Relaxed structures: amorphous C65B28H7 at 1.862 g/cm³

A learned potential made each cell by melting and quenching, and DFT then relaxed it at 0 K.

A cell of the glass, at a fixed density (B29C67H7), relaxed in r2SCAN+rVV10:
103
Lattice="10.0118 0 0 0 10.0118 0 0 0 10.0118" pbc="T T T"
B 9.844 0.14 0.04
C 6.771 2.421 0.046
C 7.437 7.205 0.062
C 4.644 9.273 0.283
H 3.174 2.364 0.458
C 5.907 1.355 0.653
C 2.488 8.419 0.68
B 0.941 8.625 0.696
C 8.985 3.797 0.89
B 8.085 2.54 0.953
C 5.428 4.211 1.039
B 5.489 5.747 1.124
C 9.024 0.195 1.393
B 7.967 7.047 1.527
H 0.009 6.367 1.637
B 4.765 8.902 1.794
C 8.658 1.486 1.93
C 5.309 1.845 1.914
C 8.83 4.561 2.031
C 2.852 7.998 1.986
C 5.069 3.297 2.092
C 9.074 6.051 2.106
C 4.239 7.525 2.056
C 0.257 9.185 2.058
B 8.638 8.995 2.167
C 4.666 6.268 2.326
C 7.734 8.012 2.867
C 4.973 1.005 2.991
C 8.891 2.038 3.16
C 4.302 3.821 3.197
C 5.192 9.548 3.178
B 8.907 3.612 3.257
B 3.904 5.361 3.299
B 2.091 8.162 3.336
C 0.891 9.235 3.318
B 8.566 6.781 3.412
B 6.398 8.477 3.638
C 3.987 1.495 3.92
C 3.68 2.879 4.03
B 9.676 1.431 4.32
C 0.478 0.062 4.514
C 2.948 5.981 4.479
B 4.196 9.282 4.498
C 3.28 0.469 4.589
C 9.685 3.988 4.555
C 2.358 7.261 4.615
C 8.517 6.084 4.745
H 6.809 2.409 4.756
B 1.869 0.906 4.893
C 2.615 3.327 4.892
C 5.963 7.812 4.994
C 1.606 2.403 5.128
C 9.664 5.213 5.162
C 0.162 2.728 5.257
B 2.941 4.776 5.444
C 4.787 8.36 5.578
B 0.402 8.954 5.649
C 7.498 5.924 5.685
C 7.157 2.289 5.784
C 1.576 7.875 5.815
C 6.39 6.771 5.879
H 6.368 0.298 5.992
C 6.865 1.132 6.478
B 9.304 2.501 6.53
C 7.93 3.286 6.499
B 0.389 5.611 6.49
B 8.035 4.79 6.593
C 0.627 7.119 6.733
C 9.558 8.23 6.831
C 3.364 4.6 6.922
C 4.607 7.839 6.973
C 5.582 6.819 7.127
H 9.619 1.618 7.274
C 1.969 8.105 7.346
C 0.925 4.683 7.594
C 8.275 7.932 7.599
C 2.305 4.411 7.818
C 6.919 1.113 7.902
B 7.353 3.752 8.006
B 3.423 8.18 8.02
B 0.645 8.472 8.02
B 4.361 4.168 8.115
C 8.556 5.063 8.099
B 7.285 8.856 8.206
C 5.868 4.291 8.545
C 9.909 4.497 8.492
B 5.841 5.968 8.464
B 8.203 6.54 8.465
C 6.45 0.007 8.638
C 7.463 2.271 8.71
H 8.536 2.028 8.816
C 3.037 3.811 8.924
B 8.539 8.049 9.276
H 1.782 0.688 9.364
C 0.013 8.636 9.464
C 3.56 8.63 9.597
C 0.875 1.203 9.715
C 1.107 2.558 9.846
C 2.516 2.956 9.832
B 0.023 3.713 9.785
C 5.72 0.174 9.913
C 5.982 3.691 9.91
C 6.19 6.514 9.882

A cell of the glass, at a fixed density (B29C67H7), relaxed in r2SCAN+rVV10:
103
Lattice="10.0118 0 0 0 10.0118 0 0 0 10.0118" pbc="T T T"
B 7.923 5.473 0.219
C 0.531 5.802 0.294
C 5.369 5.274 0.525
C 2.91 5.447 0.48
B 9.292 0.433 0.807
C 1.866 0.654 0.894
C 9.272 5.956 0.893
C 1.759 6.174 0.918
C 6.799 1.093 0.986
B 4.242 1.178 0.974
C 6.633 5.609 1.03
C 4.158 5.871 1.009
C 0.619 0.386 1.49
C 8.09 1.048 1.604
C 5.608 1.426 1.645
C 2.917 1.192 1.689
C 1.809 7.156 1.962
B 4.303 7.044 2.063
C 9.32 6.439 2.239
B 6.741 6.363 2.355
C 2.992 7.735 2.438
C 8.295 1.623 2.882
B 0.622 6.984 2.885
C 5.567 7.146 2.941
C 0.509 0.273 2.956
B 5.815 1.983 3.028
C 8.137 6.564 2.995
C 2.681 1.643 3.107
H 2.896 5.065 3.131
H 2.341 2.687 3.181
H 9.883 9.426 3.229
C 7.212 2.245 3.572
H 5.227 4.225 3.604
C 2.964 8.606 3.595
B 9.564 1.369 3.694
B 1.665 0.631 3.817
C 3.869 1.306 3.865
B 4.121 9.729 3.855
C 5.85 7.829 4.15
C 2.93 5.304 4.188
C 8.223 6.942 4.324
C 4.821 2.206 4.37
C 0.893 7.241 4.407
C 5.434 9.178 4.432
C 4.928 3.766 4.559
C 2.1 8.196 4.653
B 6.133 1.512 4.905
C 7.336 2.676 4.974
C 3.779 4.634 5.028
B 2.141 6.382 4.988
B 6.907 7.185 5.147
B 9.498 7.446 5.089
C 9.689 1.739 5.213
C 6.153 0.022 5.308
C 1.602 0.322 5.333
B 6.222 3.649 5.542
H 6.371 6.117 5.475
C 8.474 2.24 5.754
C 1.972 9.08 5.824
C 0.731 1.167 6.072
C 3.613 5.061 6.423
C 7.378 8.115 6.424
C 8.958 8.059 6.423
C 2.714 6.186 6.474
C 6.801 9.545 6.579
C 5.936 3.921 7.047
B 9.291 9.386 7.149
C 8.17 2.021 7.195
C 8.014 0.348 7.272
B 9.104 6.728 7.306
B 2.074 8.662 7.317
B 4.395 4.153 7.423
C 0.015 5.522 7.495
B 1.437 5.979 7.508
B 0.921 1.172 7.649
C 2.472 7.155 7.643
C 6.872 7.362 7.597
C 5.607 9.265 7.598
B 6.699 2.493 7.673
C 9.266 2.862 7.947
B 9.047 4.416 8.033
C 7.781 6.418 7.992
C 5.671 7.974 8.057
C 0.552 2.529 8.333
C 6.469 4.393 8.324
C 0.197 9.788 8.347
C 1.676 9.794 8.414
B 4.968 0.352 8.466
H 3.104 6.997 8.519
C 5.805 1.702 8.569
C 7.75 5.066 8.665
C 7.961 0.266 8.765
C 3.963 3.631 8.841
H 5.047 7.593 8.859
B 4.423 2.154 9.032
C 1.248 3.622 9.031
B 0.654 5.035 8.953
C 9.183 0.069 9.349
B 5.289 4.359 9.342
C 2.381 0.342 9.539
C 3.816 0.679 9.474
B 6.795 0.882 9.488
B 2.646 4.168 9.503

A cell of the glass, at a fixed density (B30C70H8), relaxed in r2SCAN+rVV10:
108
Lattice="10.1517 0 0 0 10.1517 0 0 0 10.1517" pbc="T T T"
C 4.002 2.588 0.124
C 6.112 8.562 0.163
B 3.942 4.093 0.391
H 3.11 8.634 0.517
C 7.162 9.444 0.486
C 3.003 1.698 0.553
C 1.796 5.249 0.642
H 1.553 9.34 0.6
C 7.539 3.013 0.902
C 9.465 4.518 0.889
C 4.389 6.855 0.949
C 9.689 0.614 1.272
B 5.101 8.194 1.257
H 6.951 2.221 1.35
C 2.938 4.635 1.478
B 0.527 5.223 1.508
B 1.959 2.104 1.554
C 8.653 3.592 1.629
H 0.128 8.435 1.648
C 0.693 1.126 1.895
C 7.285 9.854 1.882
B 3.793 5.878 2.04
B 8.498 0.55 2.257
C 2.231 3.493 2.266
C 5.001 9.025 2.52
C 9.112 2.995 2.825
B 0.19 8.34 2.834
H 2.893 8.868 2.932
C 6.249 9.683 2.876
C 0.545 5.751 2.969
C 8.284 1.799 3.206
C 0.698 0.734 3.278
C 4.354 6.182 3.432
C 3.857 9.032 3.412
C 0.264 6.991 3.524
B 0.244 3.133 3.699
C 1.911 3.751 3.655
B 4.628 7.618 3.843
C 0.535 9.563 3.767
B 6.064 0.812 3.885
C 7.117 1.932 3.915
C 1.09 4.862 4.001
C 4.6 1.156 4.298
C 0.857 1.781 4.263
B 6.564 3.274 4.447
C 5.024 3.581 4.41
C 4.132 2.496 4.533
B 4.797 5.163 4.488
B 6.669 9.174 4.505
C 3.888 10.025 4.608
B 2.589 2.829 4.815
B 0.588 6.916 5.022
C 5.528 8.108 5.026
C 7.541 4.234 5.051
C 1.038 9.275 5.088
C 1.693 1.432 5.33
C 1.063 5.493 5.339
C 5.091 9.48 5.419
B 2.38 10.144 5.471
C 8.514 4.765 5.591
B 7.725 8.847 5.836
C 5.18 5.703 5.882
C 0.431 8.249 6.008
B 9.88 4.998 6.114
B 5.661 7.134 6.241
C 1.836 2.529 6.293
C 9.046 8.055 6.392
B 1.799 4.927 6.621
C 5.495 9.922 6.728
B 3.138 9.762 6.948
B 0.468 2.996 7.017
H 2.614 2.376 7.051
B 4.707 4.929 7.067
C 1.291 7.904 7.145
C 9.492 1.954 7.187
C 6.783 9.243 7.168
C 3.167 4.929 7.334
C 8.684 1.05 7.447
C 0.478 4.501 7.399
C 4.453 0.213 7.53
C 8.765 7.287 7.557
C 6.182 7.818 7.611
C 2.453 8.572 7.613
B 7.311 6.741 7.826
B 7.82 10.079 8.095
C 5.576 4.613 8.34
C 6.985 5.325 8.413
B 0.943 7.307 8.556
C 3.055 5.131 8.687
C 9.64 7.003 8.694
C 4.333 0.822 8.796
B 0.27 5.311 8.757
B 5.886 3.183 8.977
C 2.079 8.346 8.958
B 5.713 7.608 9.116
C 4.861 2.052 9.221
C 7.865 4.584 9.216
H 10.046 0.714 9.298
C 4.443 5.096 9.425
C 1.807 5.387 9.423
H 9.095 7.073 9.636
C 8.141 9.97 9.648
C 9.235 4.813 9.697
B 3.173 0.437 9.832
C 7.176 3.459 9.815
C 4.797 6.481 9.846
C 9.339 0.41 10.066
C 2.399 9.248 10.063

A cell of the glass, at a fixed density (B30C69H8), relaxed in r2SCAN+rVV10:
107
Lattice="10.1169 0 0 0 10.1169 0 0 0 10.1169" pbc="T T T"
B 8.814 4.722 0.212
C 2.093 2.84 0.256
H 6.698 6.494 0.339
C 6.356 3.705 0.533
B 4.537 1.905 0.602
C 6.065 2.329 0.612
C 9.965 3.817 0.569
B 1.596 1.621 1.018
C 7.546 4.225 1.225
C 4.095 7.852 1.215
C 2.516 0.466 1.402
C 4.019 0.585 1.373
C 9.539 2.762 1.393
C 0.143 1.575 1.471
B 4.865 9.183 1.594
B 2.595 8.062 1.721
C 1.831 9.407 1.845
C 8.232 0.234 2.015
C 9.66 0.371 1.958
B 7.283 1.646 1.996
C 8.208 3.006 2.033
B 7.124 5.541 2.031
B 4.424 6.605 2.097
C 0.439 9.381 2.228
C 7.622 9.043 2.276
C 2.061 6.881 2.562
C 8.382 7.878 2.59
C 6.161 8.962 2.627
C 5.793 6.135 2.72
C 3.115 6.006 2.776
B 4.588 0.974 2.872
C 7.873 6.552 2.936
B 9.814 8.259 3.029
C 6.101 1.489 3.09
H 8.388 3.275 3.09
B 6.045 7.63 3.504
B 5.838 0.048 3.618
B 0.922 6.744 3.563
H 6.185 2.287 3.847
C 3.051 4.999 3.797
B 5.612 5.081 3.857
H 3.762 1.251 3.962
B 4.221 0.008 4.248
C 4.255 4.381 4.173
C 0.624 5.431 4.273
B 8.088 5.638 4.272
H 3.359 9.297 4.257
C 1.821 4.694 4.524
C 0.13 7.823 4.486
C 6.782 4.959 4.84
H 0.766 8.639 4.849
C 9.458 5.34 5.034
C 6.214 7.688 5.036
C 4.261 3.389 5.174
C 5.457 10.105 5.302
B 5.587 2.7 5.608
C 1.878 3.793 5.626
B 9.507 6.933 5.587
B 6.53 6.355 5.689
C 6.229 8.952 5.705
C 6.694 3.816 5.889
C 3.121 3.217 5.97
C 9.349 4.198 6.053
C 5.755 1.232 6.201
B 8.126 3.215 6.206
B 0.537 3.427 6.315
B 7.42 9.475 6.626
C 7.169 0.893 6.669
C 8.266 1.735 6.69
C 9.603 1.181 7.027
C 8.834 8.9 7.028
B 4.372 1.174 7.12
C 0.538 2.099 7.062
H 9.131 4.617 7.07
C 9.136 7.397 7.097
C 3.287 2.412 7.208
C 6.108 4.44 7.16
C 6.406 5.856 7.154
C 9.857 9.835 7.25
B 1.935 1.67 7.427
C 1.131 9.377 7.547
C 2.177 0.209 7.574
C 3.541 10.038 7.627
B 0.406 7.01 7.816
C 1.497 8.034 7.815
C 3.84 8.768 8.131
C 5.428 3.869 8.239
B 8.264 6.6 8.203
B 4.161 3.042 8.343
C 2.815 7.755 8.279
C 6.732 6.423 8.394
C 0.369 5.805 8.771
C 4.96 8.489 8.893
C 3.347 6.654 9.014
C 5.974 9.375 9.094
C 9.111 5.685 9.158
C 1.456 5.015 9.312
C 2.849 5.365 9.303
C 6.684 0.162 9.519
C 6.023 6.202 9.628
H 8.209 1.922 9.689
B 5.449 4.643 9.718
B 4.685 7.184 9.713
C 3.864 4.398 9.786
B 7.185 1.456 10.079
C 3.513 3.005 10.085
C 1.14 3.864 10.102
